Relaxed surfaces of Cu2ZnCl4 (I-42m)

Miller indices refer to the conventional cell with roughly a = 5.3 Å, c = 10.5 Å. A slab's termination, or an adsorbate's site, needn't be the most stable one. Unless it was free, the lattice is the bulk crystal's, which may come from another functional.

A (001) slab (12 Cl, 6 Cu and 3 Zn atoms), relaxed in r2SCAN:
21
Lattice="5.3696 0 0 0 5.3696 0 0 0 29.9023" pbc="T T F"
Cu 0 2.685 8.225
Cl 3.94 1.149 8.254
Cl 1.429 4.22 8.254
Zn 0 0 9.617
Cl 1.305 1.313 10.981
Cl 4.065 4.056 10.981
Cu 2.685 0 12.304
Cu 0 2.685 12.319
Cl 4.005 1.36 13.644
Cl 1.365 4.01 13.644
Zn 2.685 2.685 14.951
Cl 1.365 1.36 16.258
Cl 4.005 4.01 16.258
Cu 2.685 0 17.599
Cu 0 2.685 17.583
Cl 4.065 1.313 18.921
Cl 1.305 4.056 18.921
Zn 0 0 20.286
Cl 1.429 1.149 21.649
Cl 3.94 4.22 21.649
Cu 0 2.685 21.677

A (001) slab (12 Cl, 6 Cu and 3 Zn atoms), relaxed in r2SCAN with the first 7 atoms held:
21
Lattice="5.3696 0 0 0 5.3696 0 0 0 28.605" pbc="T T F"
Cl 1.358 1.358 12.324
Cl 4.011 4.011 12.324
Cu 2.685 0 13.654
Cu 0 2.685 13.654
Cl 4.043 1.326 14.983
Cl 1.326 4.043 14.983
Zn 0 0 16.281
Cl 1.337 1.337 7.114
Cl 4.033 4.033 7.114
Cu 2.685 0 8.21
Cu 0 2.685 8.21
Cl 4.03 1.339 9.761
Cl 1.339 4.03 9.761
Zn 2.685 2.685 10.955
Cl 1.33 1.33 17.589
Cl 4.04 4.04 17.589
Cu 2.685 0 18.921
Cu 0 2.685 18.921
Cl 4.056 1.314 20.247
Cl 1.314 4.056 20.247
Zn 2.685 2.685 21.607

A (101) slab (12 Cl, 6 Cu and 3 Zn atoms), relaxed in r2SCAN:
21
Lattice="5.3696 0 0 -2.6848 5.9003 0 0 0 27.246" pbc="T T F"
Cl 3.99 2.75 7.044
Cl 1.34 5.079 8.126
Cu -0.421 1.219 8.344
Zn 2.755 3.393 8.781
Cl 1.399 1.679 9.549
Cu 0.207 5.832 9.948
Cl -1.337 4.078 10.555
Cl 4.051 0.458 11.863
Cu 2.74 4.547 12.396
Cl 1.391 2.784 13.046
Zn 2.7 1.014 13.623
Cl -1.294 5.144 14.2
Cu 0.055 3.381 14.85
Cl 4.051 1.57 15.383
Cl 1.348 3.85 16.691
Cu 2.891 2.096 17.298
Cl 1.399 0.349 17.697
Zn 0.071 4.535 18.465
Cu 4.949 0.809 18.902
Cl 4.025 2.849 19.12
Cl 1.305 5.178 20.202

A (100) slab (16 Cl, 8 Cu and 4 Zn atoms), relaxed in r2SCAN with the first 10 atoms held:
28
Lattice="5.3696 0 0 0 10.5082 0 0 0 24.8473" pbc="T T F"
Cu 0 2.627 11.081
Zn 2.685 5.254 11.081
Cu 0 7.881 11.081
Cl 4.043 1.297 12.44
Cl 1.358 3.957 12.408
Cl 4.011 6.551 12.408
Cl 1.326 9.211 12.44
Zn 0 0 13.766
Cu 2.685 2.627 13.766
Cu 2.685 7.881 13.766
Cl 4.105 1.397 7.022
Cl 1.265 9.111 7.022
Zn 0 0 8.203
Cu 3.086 2.132 8.826
Cu 2.283 8.376 8.826
Cl 1.276 1.248 9.746
Cl 4.028 3.99 9.741
Cl 1.342 6.518 9.741
Cl 4.093 9.26 9.746
Cl 1.343 1.264 15.106
Cl 3.961 4.006 15.101
Cl 1.409 6.503 15.101
Cl 4.027 9.245 15.106
Cu 0.401 3.122 16.021
Cu 4.968 7.386 16.021
Zn 2.685 5.254 16.644
Cl 1.42 3.857 17.825
Cl 3.95 6.651 17.825

A (110) slab (16 Cl, 8 Cu and 4 Zn atoms), relaxed in r2SCAN:
28
Lattice="6.4824 0 0 -2.0347 6.1548 0 0 0 29.3274" pbc="T T F"
Cl -1.353 5.227 6.986
Cu -0.556 3.622 8.096
Cl 2.043 5.465 8.915
Zn 4.214 5.892 8.966
Cl 0.379 2.02 9.102
Cu -0.914 3.108 10.682
Cl 3.368 2.307 10.932
Cl -1.093 5.377 10.887
Cu 1.13 6.12 10.902
Cl 0.108 2.357 12.724
Zn 2.263 3.107 12.764
Cl 2.243 5.386 12.785
Cu -0.994 3.104 14.604
Cu 3.265 0.027 14.723
Cl 3.292 2.349 14.652
Cl -0.966 5.427 14.676
Cl 0.019 2.309 16.543
Zn 0.039 0.03 16.564
Cl 2.332 5.434 16.603
Cl 3.166 2.299 18.44
Cu 5.389 3.043 18.425
Cl -0.891 5.385 18.395
Cu 3.345 0.03 18.646
Cl 2.603 5.097 20.225
Cl -0.18 2.387 20.412
Zn 1.99 2.814 20.362
Cu 3.703 0.544 21.232
Cl 2.905 2.15 22.341
